Relaxed structures from a DFT study of Ti on Ga's site in Ga2O3 (C2/m)

They can include metastable forms and reference structures, such as a clean host or a free molecule. Learned potentials proposed many of the starting structures, and made any amorphous part.

A periodic cell (Ga67O102Ti, net moment 1 μB), relaxed in r2SCAN:
170
Lattice="-3.3555 -4.5596 -11.2827 -1.3864 -12.1589 5.6413 -10.8701 6.0794 -5.6413" pbc="T T T"
Ga -13.522 1.519 -15.258
O -13.056 -4.561 -13.488
O -13.06 -1.52 -13.487
O -13.051 1.522 -13.485
Ga -10.188 -3.045 -12.946
Ga -10.191 -0.009 -12.948
O -9.19 -4.562 -12.661
O -9.196 -1.526 -12.658
Ga -13.409 -6.081 -12.331
Ga -13.41 -3.041 -12.33
Ga -13.409 0.001 -12.329
O -11.518 -6.082 -11.643
O -5.389 -4.56 -11.639
O -11.525 -3.04 -11.643
O -11.525 -0.003 -11.64
O -13.573 -7.601 -10.926
O -7.443 -6.079 -10.931
O -13.577 -4.561 -10.926
O -7.448 -3.045 -10.922
O -13.581 -1.52 -10.926
Ga -11.689 -10.645 -10.241
Ga -11.68 -7.6 -10.242
Ga -5.556 -6.079 -10.234
Ga -11.69 -4.555 -10.241
Ga -5.554 -3.041 -10.235
Ga -11.692 -1.518 -10.236
Ga -11.691 1.519 -10.231
O -9.769 -7.6 -9.892
O -3.646 -6.08 -9.906
O -9.783 -4.552 -9.919
O -9.783 -1.518 -9.909
O -9.784 1.516 -9.905
Ga -8.781 -9.133 -9.633
Ga -8.782 -6.066 -9.634
Ga -8.787 -3.036 -9.62
Ga -8.787 -0.001 -9.62
O -12.044 -12.163 -9.08
O -12.043 -9.121 -9.086
O -5.914 -7.599 -9.074
O -12.043 -6.078 -9.087
O -5.903 -4.559 -9.078
O -12.047 -3.037 -9.08
O -5.908 -1.523 -9.076
O -12.047 0.001 -9.077
O -12.035 3.043 -9.075
O -8.313 -9.184 -7.867
O -8.313 -6.015 -7.868
O -8.32 -12.181 -7.846
O -8.32 -3.018 -7.847
O -8.317 0.007 -7.847
Ga -5.443 -13.68 -7.303
Ga -5.443 -10.643 -7.304
Ga -11.603 -9.137 -7.312
Ga -5.427 -7.599 -7.304
Ga -11.603 -6.063 -7.313
Ga -5.443 -4.556 -7.304
Ga -11.58 -3.032 -7.307
Ga -5.444 -1.519 -7.304
Ga -11.576 0.004 -7.305
Ga -11.571 3.042 -7.302
O -4.448 -12.162 -7.018
O -10.592 -10.644 -7.022
O -4.448 -9.124 -7.017
O -10.62 -7.6 -7.025
O -4.447 -6.074 -7.017
O -10.593 -4.555 -7.023
O -4.448 -3.037 -7.017
O -10.584 -1.515 -7.018
O -10.58 1.522 -7.016
O -10.577 4.561 -7.018
Ga -8.67 -13.692 -6.684
Ga -8.674 -10.67 -6.682
Ti -8.687 -7.6 -6.696
Ga -8.674 -4.529 -6.684
Ga -2.544 -3.038 -6.683
Ga -8.672 -1.507 -6.687
Ga -8.67 1.523 -6.687
O -6.776 -13.686 -5.997
O -6.769 -10.653 -5.994
O -12.913 -9.121 -5.992
O -6.76 -7.6 -5.993
O -12.913 -6.076 -5.993
O -6.77 -4.546 -5.995
O -6.778 -1.513 -5.999
O -6.779 1.52 -5.998
O -8.835 -12.178 -5.281
O -8.832 -9.191 -5.27
O -8.832 -6.008 -5.271
O -2.708 -4.558 -5.282
O -8.836 -3.021 -5.283
O -2.704 -1.518 -5.28
O -8.836 0.005 -5.283
O -8.835 3.039 -5.284
Ga -6.939 -12.166 -4.594
Ga -6.945 -9.136 -4.586
Ga -13.067 -7.598 -4.59
Ga -6.946 -6.065 -4.588
Ga -6.942 -3.033 -4.596
Ga -6.945 0.001 -4.594
Ga -6.946 3.037 -4.595
O -5.029 -15.199 -4.263
O -5.028 -12.164 -4.262
O -5.035 -9.123 -4.261
O -11.147 -7.598 -4.276
O -5.037 -6.079 -4.264
O -11.169 -4.553 -4.263
O -5.032 -3.036 -4.264
O -11.165 -1.518 -4.266
O -5.035 0 -4.264
O -11.164 1.521 -4.264
Ga -4.034 -13.682 -3.975
Ga -4.04 -10.642 -3.976
Ga -10.168 -9.128 -3.975
Ga -4.045 -7.6 -3.979
Ga -10.167 -6.068 -3.974
Ga -4.044 -4.559 -3.978
Ga -10.171 -3.036 -3.979
Ga -4.039 -1.518 -3.977
Ga -10.172 0.001 -3.978
Ga -10.168 3.039 -3.978
O -7.289 -10.651 -3.428
O -7.307 -7.6 -3.445
O -7.289 -4.548 -3.431
O -7.297 -1.517 -3.437
O -7.301 1.518 -3.436
O -3.565 -13.679 -2.201
O -3.571 -10.641 -2.202
O -9.702 -9.119 -2.203
O -3.575 -7.6 -2.206
O -9.7 -6.077 -2.202
O -3.572 -4.56 -2.207
O -9.7 -3.04 -2.207
O -3.568 -1.521 -2.206
O -3.571 1.513 -2.204
Ga -6.827 -10.641 -1.656
Ga -6.834 -7.599 -1.67
Ga -6.825 -4.557 -1.66
Ga -6.828 -1.521 -1.665
O -5.835 -12.161 -1.37
O -5.838 -9.117 -1.378
O -5.837 -6.081 -1.382
O -11.963 -4.559 -1.375
O -5.833 -3.037 -1.368
Ga -3.929 -12.16 -1.041
Ga -3.928 -9.118 -1.045
Ga -10.054 -7.598 -1.047
Ga -3.926 -6.081 -1.049
Ga -10.053 -4.557 -1.046
Ga -3.922 -3.04 -1.05
Ga -3.924 -0.004 -1.047
O -2.041 -9.115 -0.356
O -8.167 -7.601 -0.362
O -2.039 -6.078 -0.358
O -8.162 -4.558 -0.358
O -2.035 -3.039 -0.355
O -4.095 -10.637 0.361
O -4.095 -7.598 0.359
O -10.22 -6.081 0.358
O -4.09 -4.56 0.351
Ga -2.206 -7.598 1.047
Ga -2.203 -4.56 1.048
Ga -2.207 -10.635 1.051
O -6.424 -9.123 1.374
O -6.427 -6.088 1.363
Ga -5.43 -10.64 1.666
Ga -5.431 -7.604 1.664
O -2.551 -12.159 2.207
O -2.559 -9.117 2.208
O -2.552 -6.08 2.205
Ga -2.086 -12.158 3.981
